Relaxed surfaces of CoPt2 (R-3m)

Miller indices refer to the conventional cell with roughly a = 2.7 Å, c = 20.2 Å. A slab's termination, or an adsorbate's site, needn't be the most stable one. Unless it was free, the lattice is the bulk crystal's, which may come from another functional.

A (0001) slab (2 Co and 4 Pt atoms), relaxed in r2SCAN:
6
Lattice="2.7083 0 0 -1.3541 2.3454 0 0 0 25.1292" pbc="T T F"
Pt 0 0 7.115
Co 0 1.564 9.201
Pt 1.354 0.782 11.304
Pt 0 1.564 13.826
Co 1.354 0.782 15.928
Pt 0 0 18.014

A (01-12) slab (20 Co and 40 Pt atoms), relaxed in r2SCAN:
60
Lattice="5.4165 0 0 0 13.7805 0 0 0 25.6411" pbc="T T F"
Co 5.402 6.884 7.628
Co 5.402 13.774 7.628
Pt 2.715 4.415 8.185
Pt 0.006 4.455 8.175
Pt 0.006 11.345 8.175
Pt 2.715 11.305 8.185
Pt 1.363 1.977 8.314
Pt 4.053 1.981 8.322
Pt 1.363 8.867 8.314
Pt 4.053 8.871 8.322
Co 1.46 6.332 9.351
Co 3.97 6.315 9.408
Co 1.46 13.223 9.351
Co 3.97 13.205 9.408
Pt 1.362 3.95 10.494
Pt 4.068 3.946 10.493
Pt 1.362 10.84 10.494
Pt 4.068 10.836 10.493
Pt 2.704 1.313 10.602
Pt 5.416 1.298 10.585
Pt 2.704 8.204 10.602
Pt 5.416 8.189 10.585
Co 0 5.82 11.683
Co 2.711 5.809 11.711
Co 0 12.71 11.683
Co 2.711 12.7 11.711
Pt 0.002 3.419 12.755
Pt 2.716 3.408 12.762
Pt 0.002 10.31 12.755
Pt 2.716 10.298 12.762
Pt 1.347 0.821 12.879
Pt 4.06 0.81 12.886
Pt 1.347 7.712 12.879
Pt 4.06 7.7 12.886
Co 1.351 5.31 13.93
Co 1.351 12.2 13.93
Co 4.062 5.299 13.959
Co 4.062 12.19 13.959
Pt 1.358 2.916 15.039
Pt 1.358 9.806 15.039
Pt 2.7 0.279 15.147
Pt 5.411 0.283 15.148
Pt 4.063 2.931 15.057
Pt 2.7 7.17 15.147
Pt 5.411 7.173 15.148
Pt 4.063 9.821 15.057
Co 0.092 4.804 16.233
Co 0.092 11.695 16.233
Co 2.602 4.787 16.29
Co 2.602 11.677 16.29
Pt 0.01 2.248 17.32
Pt 2.699 2.252 17.327
Pt 0.01 9.139 17.32
Pt 2.699 9.142 17.327
Pt 1.347 6.704 17.456
Pt 4.056 6.664 17.466
Pt 1.347 13.595 17.456
Pt 4.056 13.554 17.466
Co 4.077 4.235 18.014
Co 4.077 11.126 18.014

A (10-14) slab (10 Co and 20 Pt atoms), relaxed in r2SCAN:
30
Lattice="2.7083 0 0 0 14.8068 0 0 0 23.0799" pbc="T T F"
Pt 1.354 2.122 7.127
Pt 1.354 9.526 7.127
Co 0 7.37 7.342
Co 0 14.773 7.342
Pt 1.354 5.15 7.505
Pt 1.354 12.554 7.505
Pt 0 3.241 9.2
Pt 0 10.644 9.2
Co 1.354 1.017 9.46
Co 1.354 8.42 9.46
Pt 0 6.175 9.623
Pt 0 13.578 9.623
Pt 1.354 4.21 11.339
Pt 1.354 11.613 11.339
Co 0 1.981 11.54
Co 0 9.385 11.54
Pt 1.354 7.156 11.741
Pt 1.354 14.56 11.741
Pt 0 5.191 13.457
Pt 0 12.595 13.457
Co 1.354 2.946 13.62
Co 1.354 10.349 13.62
Pt 0 0.722 13.88
Pt 0 8.126 13.88
Pt 1.354 6.216 15.575
Pt 1.354 13.619 15.575
Co 0 3.997 15.738
Co 0 11.4 15.738
Pt 1.354 1.841 15.953
Pt 1.354 9.244 15.953

A (01-12) slab (10 Co and 20 Pt atoms), relaxed in r2SCAN with the first 12 atoms held:
30
Lattice="2.7083 0 0 0 13.7805 0 0 0 24.5947" pbc="T T F"
Pt 1.354 3.959 10.441
Pt 1.354 10.849 10.441
Pt 0 1.335 10.632
Pt 0 8.225 10.632
Co 0 5.826 11.678
Co 0 12.716 11.678
Pt 0 3.426 12.725
Pt 0 10.317 12.725
Pt 1.354 0.803 12.916
Pt 1.354 7.693 12.916
Co 1.354 5.294 13.963
Co 1.354 12.184 13.963
Co 0 0.056 7.566
Co 0 6.946 7.566
Pt 0 4.505 8.101
Pt 0 11.396 8.101
Pt 1.354 2.063 8.285
Pt 1.354 8.953 8.285
Co 1.354 6.328 9.472
Co 1.354 13.219 9.472
Pt 1.354 2.961 15.025
Pt 1.354 9.852 15.025
Pt 0 0.213 15.169
Pt 0 7.103 15.169
Co 0 4.696 16.482
Co 0 11.587 16.482
Pt 0 2.209 17.222
Pt 0 9.099 17.222
Pt 1.354 6.671 17.459
Pt 1.354 13.561 17.459

A (02-21) slab (20 Co and 40 Pt atoms, net moment 0.3 μB), relaxed in r2SCAN with the first 22 atoms held:
60
Lattice="5.4165 0 0 -1.3541 13.4437 0 0 0 25.9273" pbc="T T F"
Pt 0 4.331 10.89
Pt 2.708 4.331 10.89
Pt 1.354 1.778 11.525
Pt 4.062 1.778 11.525
Co 1.354 6.381 11.793
Co 4.062 6.381 11.793
Pt 1.354 10.984 12.061
Pt 4.062 10.984 12.061
Pt 0 8.431 12.695
Pt 2.708 8.431 12.695
Co 0 13.035 12.964
Co 2.708 13.035 12.964
Pt 1.354 4.194 13.232
Pt 4.062 4.194 13.232
Pt 0 1.641 13.866
Pt 2.708 1.641 13.866
Co 0 6.244 14.134
Co 2.708 6.244 14.134
Pt 0 10.848 14.403
Pt 2.708 10.848 14.403
Pt 1.354 8.295 15.037
Pt 4.062 8.295 15.037
Pt 1.352 11.267 7.467
Pt 4.06 11.293 7.477
Co 4.055 6.787 7.633
Pt 0.013 8.836 7.969
Pt 2.69 8.839 7.975
Co -0.054 13.309 8.397
Co 2.693 13.328 8.39
Pt 4.06 4.443 8.521
Pt 1.353 4.384 8.56
Pt -0.016 1.974 9.083
Pt 2.693 1.95 9.076
Co 0.1 6.489 9.467
Co 2.607 6.49 9.479
Pt 0.003 11.127 9.781
Pt 2.71 11.136 9.783
Pt 4.063 8.532 10.337
Pt 1.352 8.559 10.347
Co 1.36 13.214 10.601
Co 4.07 13.217 10.625
Co 1.346 12.852 15.302
Co 4.056 12.855 15.326
Pt 0.003 4.067 15.581
Pt 2.708 4.093 15.591
Pt 1.351 1.498 16.146
Pt 4.061 1.49 16.144
Co 4.164 6.135 16.449
Co 1.254 6.136 16.46
Pt 1.37 10.651 16.844
Pt 4.078 10.675 16.852
Pt 0.002 8.241 17.367
Pt 2.71 8.182 17.406
Co 2.723 12.741 17.537
Co 0.054 12.76 17.531
Pt 1.341 3.789 17.958
Pt 4.08 3.787 17.952
Co 2.715 5.839 18.294
Pt 2.711 1.332 18.45
Pt 0.003 1.359 18.46

A (02-27) slab (20 Co and 40 Pt atoms, net moment 0.8 μB), relaxed in r2SCAN:
60
Lattice="5.4165 0 0 1.3541 14.4939 0 0 0 25.079" pbc="T T F"
Co 4.036 5.887 7.581
Pt 2.715 0.871 7.675
Pt 5.405 0.877 7.68
Pt 1.345 3.289 7.783
Pt 4.051 3.383 7.784
Co 1.381 12.711 8.405
Co 4.102 12.7 8.409
Pt 2.683 7.747 8.597
Pt 5.41 7.739 8.599
Pt 1.337 10.22 8.75
Pt 4.045 10.215 8.756
Co 2.565 5.049 9.193
Co 5.526 5.068 9.179
Pt 2.715 14.385 9.78
Pt 5.422 14.389 9.79
Pt 2.701 2.528 10.004
Pt 5.412 2.547 10.005
Co 2.71 11.823 10.353
Co 5.422 11.822 10.355
Pt 1.347 6.695 10.746
Pt 4.055 6.663 10.714
Pt 2.696 9.329 10.99
Pt 5.402 9.33 10.991
Co 1.367 4.152 11.467
Co 4.055 4.163 11.457
Pt 1.363 13.467 11.933
Pt 4.071 13.472 11.934
Pt 1.348 1.584 12.158
Pt 4.064 1.601 12.153
Co 1.355 10.946 12.543
Co 4.062 10.957 12.536
Pt 2.715 5.825 12.921
Pt 5.415 5.808 12.926
Pt 1.345 8.431 13.145
Pt 4.053 8.436 13.146
Co 5.424 3.246 13.622
Co 2.696 3.257 13.612
Pt 2.721 12.574 14.089
Pt 5.431 12.573 14.088
Pt 2.716 0.714 14.333
Pt 5.424 0.746 14.365
Co 2.707 10.08 14.726
Co 5.411 10.081 14.724
Pt 1.362 4.881 15.075
Pt 4.067 4.862 15.074
Pt 2.702 7.518 15.299
Pt 5.411 7.514 15.289
Co 3.953 2.341 15.9
Co 1.497 2.36 15.886
Pt 1.371 11.688 16.323
Pt 4.079 11.683 16.329
Pt 2.734 14.157 16.482
Pt 5.423 14.164 16.48
Co 1.314 9.203 16.67
Co 4.035 9.192 16.674
Pt 5.428 4.026 17.295
Pt 2.718 4.12 17.296
Pt 1.347 6.538 17.404
Pt 4.074 6.533 17.399
Co 5.443 1.523 17.498

A (02-21) slab (10 Co and 20 Pt atoms, net moment 0.1 μB), relaxed in r2SCAN with the first 10 atoms held:
30
Lattice="2.7083 0 0 -1.3541 13.4437 0 0 0 25.6591" pbc="T T F"
Pt 0 4.331 10.89
Pt 1.354 1.778 11.525
Co 1.354 6.381 11.793
Pt 1.354 10.984 12.061
Pt 0 8.431 12.695
Co 0 13.035 12.964
Pt 1.354 4.194 13.232
Pt 0 1.641 13.866
Co 0 6.244 14.134
Pt 0 10.848 14.403
Pt 1.351 11.33 7.467
Co 1.318 6.763 7.553
Pt -0.018 8.878 7.903
Co -0.02 13.341 8.426
Pt 1.35 4.431 8.507
Pt -0.007 1.998 9.09
Co 0.017 6.488 9.526
Pt 0 11.123 9.78
Pt 1.355 8.565 10.331
Co 1.335 13.212 10.63
Pt 1.352 8.275 15.014
Co 1.34 12.864 15.303
Pt 0.001 4.153 15.587
Pt 1.357 1.494 16.144
Co 1.362 6.123 16.716
Pt 1.348 10.691 16.843
Pt -0.002 8.258 17.333
Co -0.016 12.762 17.52
Pt 1.359 3.759 17.876
Pt 0.006 1.346 18.454

A (02-27) slab (10 Co and 20 Pt atoms, net moment 0.2 μB), relaxed in r2SCAN with the first 12 atoms held:
30
Lattice="2.7083 0 0 1.3541 14.4939 0 0 0 24.6483" pbc="T T F"
Co 2.708 11.837 10.368
Pt 1.354 6.682 10.798
Pt 2.708 9.303 11.023
Co 1.354 4.147 11.454
Pt 1.354 13.486 11.884
Pt 1.354 1.613 12.109
Co 1.354 10.952 12.54
Pt 2.708 5.796 12.97
Pt 1.354 8.417 13.195
Co 2.708 3.262 13.625
Pt 2.708 12.6 14.056
Pt 2.708 0.727 14.281
Co 1.319 5.879 7.536
Pt 2.705 0.939 7.636
Pt 1.353 3.383 7.713
Co 1.391 12.688 8.405
Pt 2.692 7.752 8.595
Pt 1.346 10.214 8.794
Co 2.726 5.01 9.33
Pt 2.711 14.401 9.726
Pt 2.712 2.529 9.96
Co 2.707 10.1 14.723
Pt 1.354 4.854 15.098
Pt 2.707 7.531 15.34
Co 1.372 2.259 15.987
Pt 1.364 11.71 16.308
Pt 2.717 14.164 16.377
Co 1.32 9.232 16.69
Pt 2.714 4.078 17.278
Pt 1.359 6.549 17.43

A (0 2 -2 13) slab (12 Co and 24 Pt atoms), relaxed in r2SCAN:
36
Lattice="2.7083 0 0 1.3541 16.8351 0 0 0 24.5455" pbc="T T F"
Co 2.767 7.318 6.879
Pt 1.418 5.103 7.103
Pt 1.426 9.653 7.238
Pt 2.778 12.135 7.939
Pt 1.436 0.613 8.182
Co 2.822 14.667 8.226
Pt 2.777 3.113 8.655
Co 2.782 5.68 9.128
Pt 2.769 8.329 9.149
Pt 1.415 10.823 9.93
Co 1.459 13.365 9.873
Pt 1.447 15.964 9.985
Pt 1.439 1.718 10.715
Co 1.422 4.262 10.677
Pt 1.414 6.891 10.942
Pt 2.762 9.427 11.819
Co 2.78 11.975 11.855
Pt 2.806 14.533 11.869
Pt 0.097 0.252 12.634
Co 2.78 2.81 12.647
Pt 2.763 5.358 12.686
Pt 1.413 7.894 13.563
Co 1.422 10.522 13.829
Pt 1.44 13.065 13.788
Pt 2.801 15.656 14.518
Co 1.459 1.42 14.629
Pt 1.416 3.961 14.574
Pt 2.769 6.456 15.355
Co 2.782 9.104 15.378
Pt 2.777 11.672 15.85
Co 0.112 0.118 16.277
Pt 1.435 14.171 16.32
Pt 2.778 2.649 16.564
Pt 1.426 5.132 17.266
Pt 1.418 9.682 17.402
Co 2.767 7.467 17.626

A (20-25) slab (10 Co and 20 Pt atoms), relaxed in r2SCAN with the first 12 atoms held:
30
Lattice="2.7083 0 0 -1.3541 13.9787 0 0 0 24.6804" pbc="T T F"
Pt 0 7.051 10.488
Co 1.354 9.285 10.651
Pt 0 11.519 10.815
Pt 1.354 0.389 11.614
Co 0 2.624 11.777
Pt 1.354 4.858 11.941
Pt 1.354 7.707 12.74
Co 0 9.941 12.903
Pt 1.354 12.175 13.067
Pt 0 1.045 13.866
Co 1.354 3.279 14.029
Pt 0 5.514 14.193
Pt 0.002 13.015 7.226
Co 0.02 1.268 7.351
Pt 1.365 3.434 7.45
Pt 1.357 6.403 8.231
Co 0.01 8.638 8.506
Pt 1.359 10.836 8.478
Pt 1.35 13.718 9.427
Co 1.351 2.017 9.588
Pt 0.001 4.253 9.661
Pt -0.001 8.312 15.019
Co 1.357 10.547 15.093
Pt 0.004 12.825 15.253
Pt 1.349 1.729 16.203
Co -0.009 3.927 16.175
Pt 1.351 6.162 16.449
Pt 1.344 9.13 17.23
Co -0.019 11.297 17.329
Pt 1.353 13.529 17.454

A (01-15) slab (12 Co and 24 Pt atoms), relaxed in r2SCAN:
36
Lattice="2.7083 0 0 0 15.5321 0 0 0 24.942" pbc="T T F"
Pt 1.354 3.924 7.231
Pt 0 11.691 7.231
Co 1.354 1.096 7.603
Pt 0 6.348 7.62
Co 0 8.862 7.603
Pt 1.354 14.114 7.62
Pt 0 2.611 9.152
Pt 1.354 10.377 9.152
Co 1.354 7.749 9.415
Co 0 15.515 9.415
Pt 1.354 5.204 9.738
Pt 0 12.971 9.738
Pt 1.354 1.405 11.172
Pt 0 9.171 11.172
Co 0 6.575 11.483
Co 1.354 14.341 11.483
Pt 0 3.979 11.74
Pt 1.354 11.745 11.74
Pt 0 0.246 13.202
Pt 1.354 8.012 13.202
Co 1.354 5.415 13.459
Co 0 13.181 13.459
Pt 1.354 2.82 13.77
Pt 0 10.586 13.77
Pt 0 6.786 15.204
Pt 1.354 14.552 15.204
Co 0 4.242 15.527
Co 1.354 12.008 15.527
Pt 0 1.613 15.79
Pt 1.354 9.379 15.79
Co 1.354 3.128 17.339
Pt 1.354 5.642 17.322
Co 0 10.894 17.339
Pt 0 13.408 17.322
Pt 1.354 0.3 17.711
Pt 0 8.066 17.711
